Relaxed structures: amorphous SiO2/HfO2 with an oxide layer of 75% Ga and 25% Ho

Each slab has the added oxide between SiO2 below and HfO2 above. Learned potentials melted, quenched and relaxed it. DFT then relaxed only its middle, for up to 12 steps.

A slab (Ga6Hf24Ho2O108Si24), relaxed in r2SCAN:
164
Lattice="10.5 0 0 0 10.5 0 0 0 29" pbc="T T F"
O 5.556 5.339 5.405
O 2.915 6.08 5.432
O 3.831 10.454 5.445
O 4.749 7.971 5.526
O 6.627 9.704 5.549
O 1.243 9.675 5.68
Si 4.431 6.442 5.911
O 9.223 9.119 5.948
O 7.293 3.114 5.958
Si 5.069 9.499 5.985
O 1.045 4.351 6.066
O 0.517 7.113 6.064
Si 2.395 0.167 6.243
O 1.891 1.73 6.298
Si 1.555 5.878 6.322
O 9.864 2.401 6.369
Si 6.113 4.17 6.404
Si 0.204 8.68 6.456
Si 7.862 9.688 6.626
Si 0.844 2.901 6.802
Si 8.362 2.306 6.935
O 4.822 3.277 6.876
O 8.015 0.734 7.114
O 4.457 6.346 7.525
O 5.171 9.845 7.584
O 6.718 4.893 7.743
O 2.683 10.059 7.73
O 7.599 8.615 7.841
O 1.917 5.953 7.903
O 0.293 8.938 8.063
O 8.348 3.036 8.406
O 0.941 3.118 8.416
Si 4.509 2.993 8.456
Si 3.371 5.82 8.588
Si 4.021 10.445 8.565
O 3.85 1.557 8.655
Si 7.117 3.914 8.986
O 3.652 4.265 9.005
O 8.639 6.552 9.105
O 5.875 2.955 9.324
Si 7.776 7.908 9.266
Si 10.294 9.359 9.529
O 9.995 0.456 9.583
O 3.686 6.778 9.869
Si 0.56 3.459 9.954
O 10.459 4.946 9.976
O 6.338 7.634 9.982
O 4.103 9.801 9.99
O 8.854 8.81 10.09
O 7.725 4.587 10.324
Si 9.021 5.602 10.376
O 0.992 8.993 10.563
O 9.969 2.626 10.827
Si 5.006 7.114 10.787
O 1.91 3.318 10.897
Si 9.588 1.075 11.04
O 8.033 0.911 11.481
O 5.303 5.731 11.559
Si 4.222 9.804 11.593
O 9.208 6.285 11.804
O 4.619 8.257 11.894
O 5.385 0.358 11.986
O 0.081 0.358 12.117
Si 1.185 9.647 12.059
O 6.377 2.853 12.152
O 2.756 10.17 12.209
Si 6.696 1.287 12.333
Si 2.194 3.41 12.47
O 3.789 3.388 13.023
Hf 5.68 4.476 12.958
O 1.712 4.87 13.062
O 0.868 8.549 13.166
Ho 0.152 6.607 13.315
O 1.664 2.208 13.438
O 7.184 5.515 13.803
O 6.924 1.106 13.922
O 7.134 8.273 14.298
Ga 3.134 2.099 14.491
O 4.571 5.617 14.532
Ga 2.831 5.094 14.594
Si 7.68 6.783 14.615
O 1.7 6.466 14.996
O 9.219 6.683 15.101
O 4.214 0.856 15.228
O 6.041 3.489 15.238
Hf 6.105 1.546 15.611
O 2.947 3.565 15.706
Ga 5.715 5.157 15.933
Ga 6.606 8.708 15.999
O 6.856 6.681 16.145
O 7.249 10.415 16.189
Ga 1.388 7.052 16.588
O 5.284 8.835 17.327
O 10.468 7.855 17.385
O 2.209 1.627 17.517
O 4.795 1.83 17.533
O 7.358 1.908 17.504
O 2.579 8.207 17.505
O 7.453 4.858 17.594
O 9.972 4.974 17.626
O 4.763 5.055 17.552
O 2.184 5.477 17.622
Ho 3.523 10.337 17.6
O 9.896 1.642 17.663
Hf 3.292 3.349 17.738
Hf 8.648 6.651 17.694
O 7.944 8.6 17.704
Hf 8.484 0.11 17.801
Hf 8.69 3.36 18.113
Ga 3.308 6.753 18.455
Hf 0.875 1.518 19.053
Hf 6.205 8.647 19.131
Hf 5.953 1.699 19.176
O 1.882 3.404 19.218
Hf 6.074 5.049 19.164
Hf 0.752 5.135 19.2
O 7.151 6.793 19.186
Hf 0.788 8.551 19.188
O 1.898 10.226 19.152
O 7.185 10.499 19.291
O 9.878 10.191 19.439
O 4.686 10.353 19.525
O 7.208 3.339 19.574
O 4.596 3.387 19.569
O 9.782 6.788 19.571
O 4.707 6.905 19.567
O 9.925 3.357 19.671
O 1.869 6.871 19.688
O 0.511 1.591 21.256
O 5.761 1.591 21.255
O 0.512 5.091 21.259
O 5.762 5.093 21.256
O 0.515 8.586 21.261
O 5.762 8.589 21.257
O 8.483 1.59 21.449
O 3.234 1.599 21.45
O 3.233 5.102 21.452
O 8.485 5.094 21.452
O 3.234 8.596 21.452
O 8.486 8.591 21.452
Hf 4.349 3.35 21.738
Hf 9.599 3.342 21.739
Hf 4.352 6.848 21.741
Hf 9.603 6.842 21.744
Hf 4.349 10.347 21.738
Hf 9.6 10.341 21.739
Hf 1.764 1.597 22.84
Hf 7.012 1.59 22.839
Hf 1.764 5.098 22.844
Hf 7.014 5.092 22.841
Hf 1.766 8.595 22.845
Hf 7.015 8.591 22.841
O 0.468 3.348 23.214
O 5.718 3.346 23.213
O 0.472 6.842 23.22
O 5.722 6.843 23.215
O 0.468 10.347 23.214
O 5.717 10.345 23.213
O 2.91 3.349 23.265
O 8.159 3.339 23.262
O 2.916 6.849 23.271
O 8.164 6.843 23.269
O 2.91 10.349 23.263
O 8.159 10.341 23.263

A slab (Ga6Hf24Ho2O108Si24), relaxed in r2SCAN:
164
Lattice="10.5 0 0 0 10.5 0 0 0 29" pbc="T T F"
O 7.792 6.409 5.422
O 9.318 0.576 5.535
O 5.131 6.697 5.53
O 4.4 3.028 5.612
O 6.5 4.325 5.574
O 0.735 9.336 5.559
O 9.634 3.344 5.705
O 1.735 3.892 5.797
O 2.828 7.731 5.819
O 7.236 1.981 5.86
O 10.344 5.91 5.913
Si 6.416 5.857 5.996
Si 8.843 1.992 6.195
Si 5.953 2.95 6.176
O 9.013 8.357 6.175
Si 0.259 4.372 6.316
Si 9.833 9.723 6.271
Si 9.035 6.769 6.377
Si 2.049 9.017 6.417
Si 3.193 3.701 6.525
O 2.794 10.474 6.524
Si 3.943 6.858 6.632
O 3.531 5.275 7.006
O 3.059 2.506 7.647
O 6.294 5.914 7.625
O 9.304 1.963 7.764
O 5.747 2.725 7.765
Si 2.815 0.906 7.877
O 0.318 4.396 7.943
O 8.743 6.346 7.95
O 4.352 7.884 7.868
O 1.593 8.544 7.899
O 9.842 10.011 7.872
Si 10.226 0.905 8.598
O 1.346 0.961 8.568
Si 7.461 5.685 8.727
O 3.918 0.04 8.762
O 7.516 4.09 9.044
Si 4.16 8.936 9.123
Si 6.396 2.923 9.248
Si 0.598 4.968 9.403
O 1.317 6.414 9.366
Si 1.492 8.02 9.413
O 7.039 1.502 9.74
O 7.266 6.627 10.011
O 5.497 8.699 9.997
O 9.66 1.126 10.108
O 2.921 8.427 10.05
O 0.308 8.746 10.198
O 5.317 3.527 10.324
O 1.514 3.955 10.299
O 9.716 5.134 10.273
O 8.303 9.566 10.638
Si 8.163 0.713 10.651
Si 6.033 7.366 10.748
O 4.922 6.184 10.829
Si 9.646 8.864 11.324
Si 4.952 4.674 11.448
Si 9.786 5.769 11.753
O 9.391 7.315 11.795
Si 1.872 4.221 11.867
O 3.443 4.498 12.006
O 7.845 1.159 12.181
O 6.525 7.826 12.195
O 0.854 5.495 12.296
O 10.077 9.708 12.601
O 6.008 4.582 12.668
O 1.536 3.015 12.879
O 8.947 4.985 12.925
O 4.646 0.343 13.183
Ga 6.328 0.907 13.373
Si 6.646 8.259 13.721
O 7.179 9.769 13.931
Ho 9.229 0.466 13.995
Hf 7.133 4.225 14.271
O 7.087 2.282 14.377
Ga 10.081 5.324 14.399
O 5.138 8.011 14.384
Si 1.355 2.857 14.506
O 7.598 7.215 14.511
Ga 4.117 9.787 14.554
O 0.171 1.821 14.729
O 0.049 7.045 14.947
O 2.525 9.003 14.94
O 0.985 4.406 15.055
O 2.668 2.769 15.443
O 8.724 4.702 15.476
O 5.793 4.939 15.637
Ga 4.946 6.631 15.61
Ga 8.927 7.778 15.6
O 3.154 6.07 15.693
O 9.349 9.579 15.777
Hf 1.786 7.55 15.94
O 5.125 10.294 15.98
Hf 2.453 4.293 16.81
O 5.688 6.953 17.287
O 8.797 6.986 17.253
O 4.22 3.213 17.447
O 0.755 3.336 17.536
Ho 9.48 4.727 17.546
O 3.575 8.366 17.481
O 0.758 8.522 17.477
O 1.078 5.946 17.572
O 7.464 3.762 17.725
Hf 5.652 4.708 17.806
O 7.514 9.204 17.849
Hf 5.516 9.786 17.758
Hf 9.491 9.823 17.763
O 9.05 1.183 18.241
O 3.654 5.416 18.308
Ga 2.294 9.556 18.293
O 0.887 0.257 18.493
O 3.706 0.202 18.599
O 6.087 1.027 18.591
Hf 7.582 7.341 18.952
Hf 0.518 2.127 19.064
Hf 4.193 2.066 19.078
Hf 7.574 2.302 19.075
Hf 0.378 7.139 19.086
Hf 4.244 7.133 19.059
O 6.112 5.948 19.375
O 9.274 6.007 19.393
O 9.432 8.619 19.507
O 2.365 2.872 19.578
O 5.765 3.33 19.608
O 9.39 3.273 19.6
O 2.301 8.181 19.631
O 5.747 8.529 19.551
O 0.6 2.041 21.233
O 4.098 2.042 21.233
O 7.598 2.042 21.235
O 0.6 7.292 21.225
O 4.101 7.293 21.225
O 7.602 7.293 21.227
O 0.6 4.568 21.423
O 4.097 4.568 21.42
O 7.599 4.569 21.422
O 0.6 9.819 21.423
O 4.105 9.821 21.422
O 7.603 9.822 21.419
Hf 2.348 3.45 21.715
Hf 5.848 3.453 21.712
Hf 9.348 3.453 21.714
Hf 2.352 8.705 21.706
Hf 5.853 8.705 21.706
Hf 9.351 8.704 21.708
Hf 0.601 0.788 22.817
Hf 4.103 0.788 22.816
Hf 7.602 0.789 22.816
Hf 0.601 6.04 22.81
Hf 4.099 6.041 22.808
Hf 7.6 6.041 22.81
O 2.348 2.081 23.191
O 5.846 2.085 23.189
O 9.352 2.083 23.189
O 2.351 4.891 23.24
O 5.848 4.895 23.234
O 9.349 4.893 23.238
O 2.349 7.333 23.178
O 5.85 7.336 23.18
O 9.353 7.334 23.182
O 2.353 10.139 23.236
O 5.855 10.142 23.238
O 9.348 10.14 23.241

A slab (Ga6Hf24Ho2O108Si24), relaxed in r2SCAN:
164
Lattice="10.5 0 0 0 10.5 0 0 0 29" pbc="T T F"
O 3.676 7.601 5.296
O 3.082 10.198 5.43
O 5.307 5.463 5.511
O 2.122 2.226 5.593
O 2.661 4.949 5.586
O 0.123 4.007 5.788
O 5.762 9.239 5.803
Si 3.829 6.07 5.893
O 0.396 0.261 6.021
O 7.866 4.524 6.045
O 7.292 7.121 6.036
Si 4.127 9.036 5.975
O 8.884 2.026 6.146
Si 1.704 3.715 6.149
O 8.358 9.813 6.1
Si 1.979 0.696 6.168
Si 6.698 5.622 6.392
Si 9.169 3.607 6.47
Si 7.172 8.71 6.469
Si 9.377 0.523 6.598
O 3.804 6.419 7.476
O 4.008 9.13 7.592
O 2.336 0.606 7.763
O 1.901 3.538 7.752
O 6.119 5.39 7.944
O 9.402 3.874 8.055
O 7.287 8.563 8.103
O 9.405 0.626 8.225
O 8.967 6.445 8.339
Si 3.455 10.267 8.587
Si 4.685 5.792 8.667
Si 9.754 5.168 8.96
O 0.86 5.498 9.012
Si 8.414 7.812 9.013
O 4.608 0.813 9.11
Si 2.046 4.363 9.126
O 3.641 4.702 9.306
O 9.704 8.792 9.258
Si 9.792 10.379 9.627
O 2.721 9.439 9.777
O 4.894 6.91 9.855
O 0.711 0.444 10.202
O 9.156 4.827 10.397
O 7.793 7.415 10.419
O 1.582 3.571 10.473
Si 4.79 0.482 10.736
O 8.813 0.048 10.936
Si 2.03 10.346 10.939
O 5.182 9.399 10.989
O 5.907 1.491 11.283
Si 4.838 7.783 11.251
O 3.29 0.801 11.379
O 1.26 5.924 11.806
Si 1.275 4.319 11.883
Si 8.86 4.478 11.929
O 7.807 3.253 11.994
Si 7.599 7.257 11.997
O 6.012 7.183 12.229
O 3.537 7.633 12.161
O 1.553 9.513 12.217
Si 6.821 2.069 12.488
O 10.293 3.926 12.516
Si 8.634 10.149 12.512
O 8.307 5.896 12.561
O 8.132 8.617 12.7
O 2.512 3.852 12.856
Ga 2.107 6.973 12.991
O 7.632 0.788 13.11
O 9.937 10.205 13.476
O 5.856 2.691 13.611
Si 0.93 9.604 13.72
O 1.084 8.024 14.181
Si 2.418 4.167 14.438
O 2.301 5.794 14.574
O 1.688 0.024 14.763
O 1.14 3.265 14.882
O 8.493 4.415 14.989
O 3.494 3.491 15.438
Hf 5.532 3.006 15.466
Ga 9.939 3.511 15.46
O 5.821 5.203 15.687
O 4.423 1.178 15.819
O 9.359 7.139 16.025
Ho 2.105 1.566 16.057
O 7.118 2.258 16.245
Hf 7.926 5.888 16.186
Ho 0.938 6.741 16.203
O 10.016 1.842 16.291
Ga 5.305 10.197 16.317
O 4.14 8.638 16.424
O 7.143 10.024 16.492
Ga 8.382 1.038 16.616
O 0.086 4.761 16.833
Hf 4.726 6.536 16.772
O 6.609 7.402 17.103
O 3.004 5.582 17.276
O 1.358 8.263 17.861
O 2.017 0.344 17.979
O 8.175 5.119 18.073
O 8.988 10.395 18.128
O 5.244 2.748 18.199
O 1.744 2.986 18.247
O 5.366 5.199 18.249
Hf 3.235 9.162 18.276
O 5.182 10.181 18.261
O 8.541 2.637 18.422
Hf 7.309 8.922 18.35
Hf 10.294 3.697 18.503
Hf 3.551 3.982 18.523
Ga 10.458 9.148 18.63
Ga 6.888 3.606 18.764
O 4.149 7.502 18.827
O 9.111 7.901 18.843
Hf 5.189 1.114 19.753
Hf 1.783 1.245 19.782
Hf 8.536 6.204 19.795
O 6.859 7.463 19.809
Hf 8.685 1.13 19.851
Hf 5.23 6.288 19.911
O 3.518 2.237 19.968
O 10.478 2.168 19.973
O 10.185 4.984 20.016
O 6.879 2.151 20.115
O 7.114 10.128 20.088
O 3.632 4.929 20.226
O 0.102 10.116 20.183
O 3.373 10.11 20.157
O 6.941 4.87 20.273
O 1.717 0.793 21.892
O 5.217 0.796 21.886
O 8.708 0.795 21.889
O 1.719 6.045 21.896
O 5.221 6.048 21.898
O 8.71 6.046 21.9
O 1.722 3.516 22.085
O 5.218 3.519 22.09
O 8.717 3.519 22.088
O 1.72 8.766 22.088
O 5.223 8.765 22.091
O 8.719 8.765 22.088
Hf 3.47 4.632 22.379
Hf 6.968 4.636 22.382
Hf 10.47 4.633 22.377
Hf 3.472 9.88 22.372
Hf 6.97 9.882 22.372
Hf 10.469 9.881 22.373
Hf 1.719 2.043 23.475
Hf 5.218 2.042 23.475
Hf 8.716 2.045 23.474
Hf 1.721 7.295 23.48
Hf 5.222 7.295 23.485
Hf 8.719 7.296 23.484
O 3.472 0.746 23.845
O 6.965 0.749 23.846
O 10.462 0.748 23.845
O 3.467 3.188 23.904
O 6.968 3.191 23.904
O 10.47 3.189 23.897
O 3.47 5.998 23.854
O 6.967 5.999 23.862
O 10.471 5.999 23.852
O 3.471 8.44 23.902
O 6.972 8.444 23.907
O 10.47 8.441 23.902

A slab (Ga6Hf24Ho2O108Si24), relaxed in r2SCAN:
164
Lattice="10.5 0 0 0 10.5 0 0 0 29" pbc="T T F"
O 2.317 4.683 5.427
O 4.77 3.497 5.62
O 10.159 4.002 5.589
O 4.715 6.122 5.698
O 7.372 3.883 5.979
Si 3.841 4.795 6.019
O 1.594 2.268 6.201
Si 1.159 3.825 6.215
O 6.919 7.622 6.231
O 6.469 1.469 6.452
Si 6.066 3.047 6.503
Si 8.874 3.632 6.541
O 2.811 0.039 6.573
O 8.157 9.908 6.574
Si 5.41 7.195 6.707
O 8.982 2.022 6.834
O 4.389 8.449 6.775
O 9.612 7.793 6.988
Si 7.846 0.887 7.13
Si 8.081 8.376 7.115
Si 2.26 1.358 7.349
Si 3.17 9.232 7.466
O 3.602 4.779 7.618
O 1.856 8.238 7.633
O 1.033 4.197 7.802
O 8.996 4.578 7.863
O 5.712 3.369 8.075
Si 0.318 7.854 8.108
O 3.384 2.216 8.162
O 5.585 6.609 8.222
O 1.217 0.791 8.452
Si 4.162 3.597 8.561
O 7.768 0.681 8.715
Si 10.361 4.846 8.716
O 7.567 8.204 8.674
O 3.718 9.927 8.843
O 0.245 6.421 8.882
O 10.392 9.069 9.085
Si 6.781 6.916 9.322
Si 0.723 10.319 9.669
O 7.599 5.574 9.766
O 3.812 4.127 10.011
Si 7.263 1.455 10.088
O 7.936 2.907 10.097
O 10.018 4.353 10.196
O 5.7 1.798 10.482
Si 8.4 4.386 10.54
O 1.846 9.479 10.489
Si 3.404 9.819 10.465
O 6.338 7.537 10.711
O 0.003 0.721 10.799
O 3.491 0.808 11.11
O 7.643 0.472 11.29
O 4.161 8.748 11.419
Si 3.778 4.714 11.502
O 4.621 6.059 11.59
Si 4.641 1.755 11.715
Si 5.276 7.635 11.912
O 8.342 4.57 12.134
O 2.293 5.033 12.107
O 4.171 3.261 12.243
Si 10.35 0.448 12.401
O 6.492 8.968 12.642
O 9.338 9.65 12.599
Si 7.741 10.008 12.572
O 9.623 1.763 13.062
O 1.204 0.178 13.229
O 5.005 1.249 13.215
Ga 9.33 3.563 13.222
O 5.119 7.337 13.593
Si 1.853 5.169 13.654
O 0.436 4.315 13.941
O 7.494 0.199 14.028
O 5.364 4.597 14.023
O 1.886 6.631 14.299
Ho 5.432 9.899 14.491
O 2.78 4.224 14.616
Si 5.49 6.074 14.554
Hf 4.496 2.878 14.671
O 8.298 3.407 14.765
Hf 1.746 0.076 15.134
O 7.032 6.176 15.118
O 3.322 9.172 15.158
O 2.79 1.874 15.286
Ho 8.63 1.343 15.385
Ga 2.909 7.418 15.598
O 5.47 1.319 15.686
O 0.26 1.554 15.665
Hf 1.246 3.256 15.718
O 0.371 9.297 15.803
Ga 8.43 4.813 15.932
O 4.549 6.4 15.901
Ga 7.791 7.599 16.067
O 9.282 6.51 16.242
O 6.623 9.026 16.211
O 4.992 3.676 16.609
O 10.096 4.203 16.651
O 1.939 7.244 17.232
O 7.63 1.152 17.325
O 2.117 0.118 17.382
O 1.906 4.207 17.398
O 7.326 4.28 17.404
Hf 5.712 1.925 17.559
Hf 5.536 5.506 17.67
Hf 0.387 5.78 17.726
O 7.019 7.082 17.707
Hf 0.751 9.1 17.706
Ga 5.856 8.851 18.03
O 4.963 10.482 18.266
O 4.586 7.503 18.417
O 10.097 7.587 18.48
O 9.832 10.146 18.469
O 4.045 2.246 18.684
Hf 3.053 0.493 19.06
Hf 8.376 0.65 19.139
Hf 2.808 3.774 19.137
O 4.376 4.962 19.063
Hf 8.239 3.788 19.191
O 9.52 5.346 19.153
Hf 8.309 7.128 19.249
Ga 2.946 7.286 19.239
O 9.443 2.275 19.287
O 1.778 5.754 19.524
O 2.082 9.014 19.499
O 7.185 9.053 19.463
O 6.795 2.209 19.556
O 1.794 2.033 19.666
O 6.975 5.56 19.675
O 2.914 0.348 21.26
O 8.165 0.341 21.268
O 2.912 3.849 21.264
O 8.162 3.847 21.268
O 8.159 7.346 21.266
O 2.907 7.357 21.262
O 0.388 0.349 21.455
O 5.639 0.347 21.461
O 0.386 3.85 21.456
O 5.639 3.848 21.462
O 5.634 7.348 21.459
O 0.383 7.35 21.456
Hf 1.504 2.099 21.745
Hf 1.5 5.601 21.747
Hf 1.503 9.1 21.744
Hf 6.754 2.097 21.754
Hf 6.751 5.6 21.752
Hf 6.752 9.098 21.752
Hf 4.167 0.346 22.846
Hf 9.422 0.345 22.848
Hf 4.167 3.847 22.848
Hf 9.419 3.847 22.849
Hf 4.164 7.349 22.847
Hf 9.417 7.348 22.848
O 2.875 2.1 23.217
O 8.128 2.099 23.223
O 2.872 5.603 23.218
O 8.125 5.6 23.222
O 2.874 9.104 23.218
O 8.125 9.097 23.224
O 0.068 2.096 23.269
O 5.316 2.097 23.274
O 0.066 5.598 23.271
O 5.312 5.598 23.274
O 0.067 9.098 23.271
O 5.315 9.096 23.274

A slab (Ga6Hf24Ho2O108Si24), relaxed in r2SCAN:
164
Lattice="10.5 0 0 0 10.5 0 0 0 29" pbc="T T F"
O 1.498 8.148 5.3
O 4.139 8.991 5.429
O 9.318 9.075 5.402
O 3.448 6.298 5.72
O 6.758 9.815 5.669
Si 2.994 7.885 5.903
Si 0.307 8.926 6.091
O 0.81 10.486 6.194
Si 8.231 9.89 6.328
Si 5.265 9.789 6.355
O 5.073 0.924 6.53
O 8.931 0.849 6.719
O 4.364 3.748 6.76
O 0.397 2.699 6.972
Si 3.603 5.219 6.98
Si 0.012 1.104 7.082
Si 4.455 2.186 7.367
O 2.082 4.79 7.411
O 2.825 8.132 7.51
O 10.45 8.149 7.509
O 2.952 1.601 7.565
O 5.263 8.869 7.733
O 8.076 9.159 7.761
Si 1.056 3.74 8.081
O 4.382 6.175 8.088
O 8.307 6.559 8.18
Si 9.045 8.014 8.339
Si 4.171 7.804 8.369
O 0.596 0.721 8.581
O 5.297 2.321 8.766
Si 2.056 1.378 8.898
O 6.665 4.502 8.881
O 10.365 4.466 8.887
O 1.806 2.932 9.298
Si 7.562 5.767 9.393
Si 5.911 3.413 9.749
O 3.942 8.15 9.88
O 9.079 8.385 9.94
O 2.707 0.499 10.098
O 6.462 6.606 10.272
Si 9.87 4.266 10.441
O 8.605 5.267 10.507
O 4.909 4.408 10.602
O 8.079 0.329 10.715
O 9.337 2.74 10.655
O 6.703 2.587 10.881
O 2.095 6.68 11.181
Si 8.808 9.433 11.172
Si 8.126 1.853 11.307
Si 3.367 7.666 11.29
Si 5.587 5.765 11.361
O 0.387 4.749 11.589
Si 2.992 0.224 11.697
O 10.233 9.905 11.727
O 4.487 6.737 11.987
O 3.2 9.079 12.088
O 4.193 1.119 12.201
Si 1.78 5.373 12.174
O 2.839 4.211 12.311
O 6.369 4.986 12.525
O 8.093 8.731 12.454
O 1.714 0.49 12.647
Ho 4.615 3.166 12.644
O 8.155 1.863 12.893
Si 0.464 10.077 13.149
O 5.707 8.685 13.448
O 1.674 6.101 13.639
O 0.699 8.55 13.695
Si 7.223 8.534 13.819
O 10.246 0.391 14.345
Ga 6.813 5.483 14.26
Ga 8.486 2.511 14.527
O 7.694 7.128 14.562
Si 1.06 7.241 14.599
Ho 3.992 8.988 14.646
O 4.668 2.953 14.691
O 8.196 4.356 14.668
O 5.1 5.616 14.806
O 7.684 9.488 15.149
O 2.444 0.239 15.227
O 5.242 0.177 15.34
O 10.266 6.496 15.271
O 10.023 2.877 15.55
Hf 3.82 1.648 15.735
O 7.47 1.592 15.708
O 2.105 7.837 15.71
Si 6.78 0.178 15.888
Ga 9.673 4.745 15.879
Hf 0.708 1.08 15.967
O 5.291 8.097 16.117
O 2.056 2.538 16.402
Ga 4.959 6.249 16.442
Hf 8.719 7.522 16.561
O 8.512 5.696 17.055
O 0.623 10.208 17.403
O 6.677 10.34 17.496
O 4.447 1.828 17.585
O 6.096 5.257 17.572
O 0.104 4.562 17.713
O 3.719 7.056 17.674
O 10.436 7.629 17.679
Hf 1.852 8.531 17.812
O 7.272 7.799 17.9
O 3.601 9.724 17.867
O 3.604 4.357 18.01
Hf 5.354 8.595 18.09
Hf 1.799 3.398 18.242
Hf 5.507 3.418 18.329
O 10.477 2.046 18.395
O 7.508 2.576 18.392
Ga 9.184 3.338 18.478
Hf 3.752 0.715 19.333
Hf -0.001 6.201 19.307
Hf 7.169 6.201 19.306
O 1.858 7.197 19.343
Ga 0.217 0.412 19.361
Hf 7.098 0.752 19.353
O 2.302 1.993 19.448
Hf 3.609 5.934 19.365
O 5.369 7.2 19.579
O 8.866 4.612 19.746
O 1.778 9.894 19.719
O 8.922 10.42 19.682
O 5.425 1.948 19.789
O 1.793 4.745 19.808
O 8.869 7.118 19.801
O 5.506 9.908 19.759
O 5.419 4.674 19.887
O 0.148 0.606 21.459
O 3.633 0.598 21.454
O 7.153 0.6 21.459
O 0.149 5.855 21.454
O 3.649 5.851 21.457
O 7.131 5.854 21.459
O 3.642 3.322 21.641
O 7.137 3.328 21.647
O 0.148 8.578 21.646
O 3.646 8.574 21.648
O 0.143 3.332 21.657
O 7.149 8.578 21.656
Hf 1.896 4.445 21.938
Hf 5.388 4.447 21.942
Hf 8.89 4.443 21.939
Hf 1.897 9.695 21.94
Hf 5.396 9.689 21.938
Hf 8.899 9.697 21.946
Hf 0.144 1.859 23.043
Hf 3.64 1.858 23.035
Hf 7.14 1.861 23.037
Hf 0.148 7.111 23.037
Hf 3.645 7.107 23.041
Hf 7.144 7.107 23.043
O 1.892 0.567 23.415
O 5.39 0.567 23.402
O 8.898 0.569 23.417
O 1.897 5.818 23.409
O 5.39 5.815 23.42
O 8.893 5.818 23.406
O 1.897 3.01 23.466
O 5.387 3.008 23.466
O 8.886 3.008 23.465
O 1.895 8.26 23.467
O 5.394 8.257 23.468
O 8.9 8.257 23.469

A slab (Ga6Hf24Ho2O108Si24), relaxed in r2SCAN:
164
Lattice="10.5 0 0 0 10.5 0 0 0 29" pbc="T T F"
O 9.98 6.447 5.342
O 8.835 9.25 5.363
O 1.002 4.284 5.688
O 8.344 1.584 5.77
Si 9.176 7.733 5.981
O 4.013 0.08 6.144
O 3.7 4.014 6.106
O 8.813 4.104 6.084
O 5.351 8.254 6.137
O 2.123 1.965 6.209
Si 10.143 5.045 6.183
O 7.734 7.048 6.173
Si 8.335 0.041 6.292
O 6.27 3.27 6.354
Si 2.203 3.553 6.514
Si 7.845 2.907 6.605
O 1.362 9.98 6.568
O 6.756 10.362 6.631
O 5.545 5.747 6.724
Si 2.582 0.539 6.796
Si 5.262 9.753 6.76
Si 5.084 4.227 6.922
Si 6.294 7.138 6.854
O 10.095 8.07 7.277
O 9.394 0.018 7.547
Si 0.196 9.522 7.633
O 10.331 5.324 7.785
O 1.98 3.914 8.102
O 7.871 2.614 8.22
O 4.989 9.603 8.347
O 2.798 0.661 8.396
O 6.611 7.559 8.401
O 4.756 4.007 8.492
Si 0.583 4.335 8.832
O 10.26 2.956 9.005
O 0.914 9.46 9.082
Si 5.974 8.739 9.316
Si 8.873 2.358 9.472
O 7.291 9.507 9.86
Si 2.672 1.025 10.011
Si 5.056 4.293 10.072
O 8.914 0.906 10.166
O 0.554 5.081 10.234
O 6.035 5.584 10.195
O 2.73 2.537 10.55
O 4.942 8.293 10.491
O 3.874 0.165 10.658
Si 0.957 9.489 10.658
O 1.322 0.553 10.846
O 5.893 3.026 10.774
O 8.497 3.303 10.77
Si 8.484 9.999 10.838
O 3.858 4.588 11.132
O 9.929 9.087 11.071
O 2.235 8.627 11.182
Si 3.801 9.179 11.289
O 7.975 7.021 11.404
Si 6.618 6.15 11.616
Si 7.158 3.272 11.739
Si 2.93 3.47 11.893
Ho 9.76 5.104 11.877
O 7.324 4.802 12.259
O 8.033 9.85 12.363
O 1.615 4.119 12.628
O 5.468 6.62 12.615
Ga 8.658 8.14 12.798
O 4.234 9.268 12.818
O 7.418 2.441 13.086
O 3.7 2.636 13.099
O 9.83 6.737 13.345
Ga 5.467 8.193 13.486
O 9.566 3.886 13.833
O 7.268 7.981 14.016
Si 8.124 3.263 14.364
Ho 1.075 4.049 14.69
Si 3.743 2.653 14.761
O 7.181 4.418 14.927
O 10.042 8.775 14.893
O 2.109 9.31 15.037
O 4.068 4.212 15.162
Ga 10.041 6.941 15.171
O 2.205 2.377 15.318
O 5.138 8.767 15.29
O 4.796 1.662 15.523
O 8.493 2.21 15.517
Si 0.704 9.39 15.806
Ga 5.688 4.681 15.893
O 0.942 5.956 15.943
Hf 7 8.234 15.957
Ga 3.571 9.198 16.04
O 8.588 6.919 16.342
O 7.797 9.983 16.288
O 0.324 0.356 16.401
O 5.829 6.411 16.549
Hf 8.794 0.999 16.995
O 0.803 8.516 17.204
O 3.419 0.092 17.304
O 5.901 3.502 17.352
Hf 5.082 1.576 17.523
O 3.445 7.988 17.518
O 10.425 2.384 17.687
Hf 1.677 1.326 17.754
O 3.292 2.588 17.783
Hf 1.73 6.622 17.835
O 6.814 8.215 18.044
O 7.077 1.339 18.158
O 8.75 4.606 18.327
Hf 8.295 6.559 18.299
Ga 5.153 6.698 18.288
O 3.637 5.604 18.352
O 10.269 6.854 18.581
O 1.375 4.849 18.774
O 9.074 10.268 18.765
Hf 6.943 3.638 19.12
O 6.557 5.621 19.066
O 1.564 10.346 19.113
O 5.185 10.441 19.081
Hf 10.291 3.639 19.209
Hf 10.484 8.854 19.2
Hf 3.457 9.276 19.18
Hf 3.222 3.89 19.267
Hf 7.114 9.741 19.284
O 1.618 2.529 19.704
O 5.079 2.834 19.699
O 1.829 7.833 19.672
O 4.889 7.854 19.75
O 8.614 2.622 19.831
O 8.545 8.033 19.804
O 3.371 3.857 21.365
O 6.875 3.861 21.367
O 10.372 3.858 21.361
O 3.386 9.111 21.372
O 6.882 9.112 21.377
O 10.377 9.107 21.374
O 3.377 1.335 21.562
O 6.878 1.338 21.568
O 10.377 1.334 21.556
O 3.377 6.587 21.56
O 6.877 6.588 21.567
O 10.377 6.587 21.56
Hf 1.626 2.452 21.846
Hf 8.629 2.453 21.85
Hf 5.126 2.453 21.853
Hf 1.628 7.703 21.855
Hf 5.129 7.704 21.859
Hf 8.629 7.706 21.86
Hf 3.373 5.117 22.946
Hf 10.375 5.116 22.944
Hf 6.876 5.118 22.951
Hf 3.378 10.369 22.954
Hf 6.879 10.37 22.958
Hf 10.379 10.371 22.952
O 1.624 3.828 23.315
O 5.124 3.827 23.32
O 8.626 3.829 23.319
O 1.631 9.078 23.323
O 5.129 9.08 23.328
O 8.629 9.079 23.332
O 1.625 1.02 23.377
O 5.125 1.02 23.382
O 8.632 1.021 23.379
O 1.626 6.267 23.375
O 5.123 6.267 23.382
O 8.628 6.268 23.38
